Relaxed structures: P4/ncc Sr3SiO5(100) on Cmc21 Gd3GaO6(110)

1 cell of Sr3SiO5(100) on 2 of Gd3GaO6(110), with [010] along [1-10]; the film is strained by +3.5% and +1.0% in the plane and −0.9% along its normal. The learned potential PET-MAD placed the film on the substrate, for up to three pairs of terminations. DFT then relaxed up to 6 Å on each side of the interface, with the rest of the substrate held and the rest of the film rigid, and the same atoms of each slab alone.

The strained slab of P4/ncc Sr3SiO5(100) alone (60 O, 12 Si and 36 Sr atoms), relaxed in r2SCAN+rVV10:
108
Lattice="0 7.1407 0 -10.8969 0 0 0 0 34.56" pbc="T T F"
Sr -10.777 1.211 6.975
Sr -5.329 4.282 6.975
O -8.877 0.183 7.768
O -3.43 5.312 7.767
O -1.824 0.46 8.016
O -7.271 5.035 8.017
O -10.509 2.611 8.678
O -5.058 2.883 8.676
Si -2.61 6.347 8.749
Si -8.059 6.288 8.75
Sr -8.01 2.496 8.993
Sr -2.556 3.002 8.989
O -6.964 0.053 9.574
O -1.513 5.44 9.571
O -9.085 5.683 9.871
O -3.635 6.949 9.873
Sr -10.849 0.374 10.098
Sr -5.398 5.12 10.098
Sr -5.266 1.361 10.757
Sr -10.721 4.135 10.765
O -1.557 2.041 11.077
O -7.002 3.453 11.082
O -8.992 1.681 11.388
O -3.547 3.815 11.387
Sr -2.66 6.284 12.148
Sr -8.109 6.352 12.14
Si -2.574 2.732 12.164
Si -8.023 2.766 12.167
O -5.613 6.313 12.211
O -0.163 6.327 12.212
O -3.579 1.632 12.834
O -9.028 3.865 12.834
O -1.574 3.446 13.241
O -7.036 2.069 13.26
Sr -10.765 1.39 13.437
Sr -5.332 4.106 13.434
Sr -5.316 0.539 14.29
Sr -10.749 4.964 14.293
O -3.604 5.621 14.481
O -9.049 7.001 14.469
O -1.605 0.298 14.891
O -7.05 5.211 14.89
O -10.435 2.745 15.574
O -4.984 2.744 15.572
Sr -7.964 2.775 15.578
Sr -2.514 2.773 15.565
Si -8.043 6.323 15.572
Si -2.595 6.323 15.571
O -7.053 0.299 16.253
O -1.601 5.211 16.252
O -9.053 5.621 16.662
O -3.599 7 16.675
Sr -10.765 0.539 16.855
Sr -5.302 4.966 16.852
Sr -5.316 1.392 17.707
Sr -10.782 4.108 17.713
O -1.588 2.068 17.883
O -7.024 3.447 17.903
O -9.029 1.634 18.311
O -3.58 3.864 18.312
Si -8.037 2.749 18.992
Si -2.588 2.748 18.989
Sr -8.117 6.304 18.986
O -5.647 6.329 18.989
Sr -2.668 6.302 18.994
O -0.198 6.327 18.991
O -3.579 1.632 19.67
O -9.028 3.865 19.671
O -7.036 2.069 20.097
O -1.574 3.446 20.077
Sr -10.765 1.39 20.274
Sr -5.332 4.106 20.27
Sr -5.316 0.539 21.127
Sr -10.749 4.964 21.13
O -3.604 5.621 21.318
O -9.049 7.001 21.306
O -1.605 0.298 21.728
O -7.05 5.211 21.727
O -5.016 2.735 22.334
O -10.463 2.765 22.337
Sr -7.976 2.723 22.423
Sr -2.528 2.787 22.411
Si -8.056 6.306 22.399
Si -2.608 6.338 22.398
O -7.086 0.253 23.171
O -1.63 5.256 23.171
O -9.079 5.619 23.481
O -3.633 7.024 23.479
Sr -10.805 0.568 23.809
Sr -5.352 4.938 23.806
Sr -5.236 1.552 24.472
Sr -10.689 3.955 24.474
O -1.551 2.108 24.66
O -6.994 3.399 24.667
O -9.112 1.885 24.973
O -3.664 3.625 24.974
Sr -2.619 6.079 25.582
Sr -8.063 6.57 25.582
Si -2.566 2.714 25.792
Si -8.015 2.793 25.795
O -0.132 6.201 25.897
O -5.577 6.452 25.896
O -3.357 1.46 26.519
O -8.807 4.046 26.522
O -1.721 3.751 26.747
O -7.175 1.755 26.75
Sr -5.305 0.705 27.61
Sr -10.752 4.806 27.611
